Relaxed surfaces of Tc2N (P63/mmc)

Miller indices refer to the conventional cell with roughly a = 2.8 Å, c = 9.7 Å. A slab's termination, or an adsorbate's site, needn't be the most stable one. Unless it was free, the lattice is the bulk crystal's, which may come from another functional.

A (0001) slab (8 N and 16 Tc atoms), relaxed in r2SCAN:
24
Lattice="2.8199 0 0 0 4.8842 0 0 0 33.8327" pbc="T T F"
N 1.41 4.16 7.562
Tc 1.41 0.854 8.644
Tc 0 3.244 8.551
Tc 0 1.618 10.678
Tc 1.41 4.051 10.665
N 0 3.241 12.009
N 1.41 0.794 12.142
Tc 0 1.624 13.447
Tc 1.41 4.046 13.446
Tc 1.41 0.803 15.544
Tc 0 3.25 15.529
N 0 1.621 16.886
N 1.41 4.063 16.947
Tc 1.41 0.808 18.304
Tc 0 3.245 18.288
Tc 0 1.604 20.386
Tc 1.41 4.066 20.386
N 0 3.236 21.691
N 1.41 0.799 21.823
Tc 0 1.609 23.168
Tc 1.41 4.06 23.155
Tc 0 3.296 25.189
Tc 1.41 0.802 25.282
N 0 1.718 26.271

A (0001) slab (4 N and 8 Tc atoms), relaxed in r2SCAN with the first 6 atoms held:
12
Lattice="2.8199 0 0 -1.4099 2.4421 0 0 0 32.451" pbc="T T F"
N 1.41 0.814 12.068
Tc 0 1.628 13.45
Tc 1.41 0.814 15.535
N 0 1.628 16.916
Tc 1.41 0.814 18.298
Tc 0 1.628 20.383
N 0 1.628 7.414
Tc 1.41 0.814 8.501
Tc 0 1.628 10.673
N 1.41 0.814 21.754
Tc 0 1.628 23.147
Tc 1.41 0.814 25.142
